Relaxed surfaces of SeSc3Sb2 (P-3m1)

Miller indices refer to the conventional cell with roughly a = 4.1 Å, c = 9.9 Å. A slab's termination, or an adsorbate's site, needn't be the most stable one. Unless it was free, the lattice is the bulk crystal's, which may come from another functional.

A (01-12) slab with H added as an adsorbate (1 H, 12 Sb, 18 Sc and 6 Se atoms), relaxed in RPBE with the first 24 atoms held:
37
Lattice="8.1954 0 0 0 12.3673 0 0 0 20.8496" pbc="T T F"
Sb 2.049 1.977 6.022
Sb 6.147 1.977 6.022
Sb 2.049 6.262 6.043
Sb 6.147 6.262 6.043
Sc 0 4.113 6.282
Sc 4.098 4.113 6.282
Se 2.049 10.339 6.323
Se 6.147 10.339 6.323
Sc 0 8.329 6.462
Sc 4.098 8.329 6.462
Sc 0 12.323 6.539
Sc 4.098 12.323 6.539
Sc 2.049 1.951 9.139
Sc 6.147 1.951 9.139
Sb 0 4.07 9.096
Sb 4.098 4.07 9.096
Se 0 0 9.175
Se 4.098 0 9.175
Sc 2.049 6.184 9.175
Sc 6.147 6.184 9.175
Sc 2.049 10.417 9.211
Sc 6.147 10.417 9.211
Sb 0 8.297 9.254
Sb 4.098 8.297 9.254
Sc 4.098 0.038 11.82
Sc 0 4.024 11.9
Sc 4.098 4.045 11.889
Se 2.09 2.05 11.973
Se 6.106 2.05 11.973
Sc 0 0.085 12.146
Sc 4.098 8.221 12.073
Sc 0 8.261 12.074
Sb 2.039 6.096 12.304
Sb 6.157 6.096 12.304
Sb 2.075 10.358 12.3
Sb 6.12 10.358 12.3
H 0 0.479 13.928

A (01-12) slab with H added as an adsorbate (1 H, 12 Sb, 18 Sc and 6 Se atoms), relaxed in RPBE with the first 24 atoms held:
37
Lattice="8.1954 0 0 0 12.3673 0 0 0 20.8496" pbc="T T F"
Sb 2.049 1.977 6.022
Sb 6.147 1.977 6.022
Sb 2.049 6.262 6.043
Sb 6.147 6.262 6.043
Sc 0 4.113 6.282
Sc 4.098 4.113 6.282
Se 2.049 10.339 6.323
Se 6.147 10.339 6.323
Sc 0 8.329 6.462
Sc 4.098 8.329 6.462
Sc 0 12.323 6.539
Sc 4.098 12.323 6.539
Sc 2.049 1.951 9.139
Sc 6.147 1.951 9.139
Sb 0 4.07 9.096
Sb 4.098 4.07 9.096
Se 0 0 9.175
Se 4.098 0 9.175
Sc 2.049 6.184 9.175
Sc 6.147 6.184 9.175
Sc 2.049 10.417 9.211
Sc 6.147 10.417 9.211
Sb 0 8.297 9.254
Sb 4.098 8.297 9.254
Sc 4.098 12.331 11.8
Se 2.272 2.027 11.857
Se 5.923 2.027 11.857
Sc 4.098 4.125 11.878
Sc 0 0.346 11.993
Sc 0 3.749 12.02
Sc 0 8.251 12.074
Sc 4.098 8.252 12.078
Sb 1.999 6.081 12.298
Sb 6.197 6.081 12.298
Sb 1.997 10.416 12.318
Sb 6.198 10.416 12.318
H 0 2.024 13.173

A (01-12) slab with N added as an adsorbate (1 N, 12 Sb, 18 Sc and 6 Se atoms), relaxed in RPBE with the first 24 atoms held:
37
Lattice="8.1954 0 0 0 12.3673 0 0 0 20.8496" pbc="T T F"
Sb 2.049 1.977 6.022
Sb 6.147 1.977 6.022
Sb 2.049 6.262 6.043
Sb 6.147 6.262 6.043
Sc 0 4.113 6.282
Sc 4.098 4.113 6.282
Se 2.049 10.339 6.323
Se 6.147 10.339 6.323
Sc 0 8.329 6.462
Sc 4.098 8.329 6.462
Sc 0 12.323 6.539
Sc 4.098 12.323 6.539
Sc 2.049 1.951 9.139
Sc 6.147 1.951 9.139
Sb 0 4.07 9.096
Sb 4.098 4.07 9.096
Se 0 0 9.175
Se 4.098 0 9.175
Sc 2.049 6.184 9.175
Sc 6.147 6.184 9.175
Sc 2.049 10.417 9.211
Sc 6.147 10.417 9.211
Sb 0 8.297 9.254
Sb 4.098 8.297 9.254
Sc 4.115 0.033 11.802
Sc 8.178 0.033 11.802
Se 2.049 1.79 11.917
Se 6.147 2.02 11.986
Sc 0.295 4.108 12.034
Sc 3.803 4.108 12.034
Sc 4.288 8.343 12.067
Sc 8.005 8.343 12.067
Sb 6.147 6.051 12.315
Sb 2.049 6.557 12.261
Sb 2.049 10.347 12.265
Sb 6.147 10.481 12.431
N 2.049 4.538 12.899

A (01-12) slab with N added as an adsorbate (1 N, 12 Sb, 18 Sc and 6 Se atoms), relaxed in RPBE with the first 24 atoms held:
37
Lattice="8.1954 0 0 0 12.3673 0 0 0 20.8496" pbc="T T F"
Sb 2.049 1.977 6.022
Sb 6.147 1.977 6.022
Sb 2.049 6.262 6.043
Sb 6.147 6.262 6.043
Sc 0 4.113 6.282
Sc 4.098 4.113 6.282
Se 2.049 10.339 6.323
Se 6.147 10.339 6.323
Sc 0 8.329 6.462
Sc 4.098 8.329 6.462
Sc 0 12.323 6.539
Sc 4.098 12.323 6.539
Sc 2.049 1.951 9.139
Sc 6.147 1.951 9.139
Sb 0 4.07 9.096
Sb 4.098 4.07 9.096
Se 0 0 9.175
Se 4.098 0 9.175
Sc 2.049 6.184 9.175
Sc 6.147 6.184 9.175
Sc 2.049 10.417 9.211
Sc 6.147 10.417 9.211
Sb 0 8.297 9.254
Sb 4.098 8.297 9.254
Sc 0 0.107 11.8
Sc 4.098 12.356 11.818
Sc 4.098 3.757 11.863
Se 2.033 1.998 12.039
Se 6.162 1.998 12.039
Sc 0 4.304 11.983
Sc 0 8.01 12.142
Sc 4.098 8.542 12.058
Sb 2.406 6.119 12.298
Sb 5.789 6.119 12.298
Sb 1.962 10.422 12.33
Sb 6.234 10.422 12.33
N 0 6.104 12.802

A (01-12) slab (12 Sb, 18 Sc and 6 Se atoms), relaxed in RPBE with the first 24 atoms held:
36
Lattice="8.1954 0 0 0 12.3673 0 0 0 20.8496" pbc="T T F"
Sb 2.049 1.977 6.022
Sb 6.147 1.977 6.022
Sb 2.049 6.262 6.043
Sb 6.147 6.262 6.043
Sc 0 4.113 6.282
Sc 4.098 4.113 6.282
Se 2.049 10.339 6.323
Se 6.147 10.339 6.323
Sc 0 8.329 6.462
Sc 4.098 8.329 6.462
Sc 0 12.323 6.539
Sc 4.098 12.323 6.539
Sc 2.049 1.951 9.139
Sc 6.147 1.951 9.139
Sb 0 4.07 9.096
Sb 4.098 4.07 9.096
Se 0 0 9.175
Se 4.098 0 9.175
Sc 2.049 6.184 9.175
Sc 6.147 6.184 9.175
Sc 2.049 10.417 9.211
Sc 6.147 10.417 9.211
Sb 0 8.297 9.254
Sb 4.098 8.297 9.254
Sc 0 0.052 11.811
Sc 4.098 0.052 11.811
Sc 0.003 4.045 11.887
Sc 4.094 4.045 11.887
Se 2.049 2.032 12.038
Se 6.147 2.04 12.028
Sc 0.001 8.259 12.067
Sc 4.097 8.259 12.067
Sb 2.049 6.116 12.304
Sb 6.147 6.106 12.303
Sb 2.049 10.392 12.321
Sb 6.147 10.398 12.323
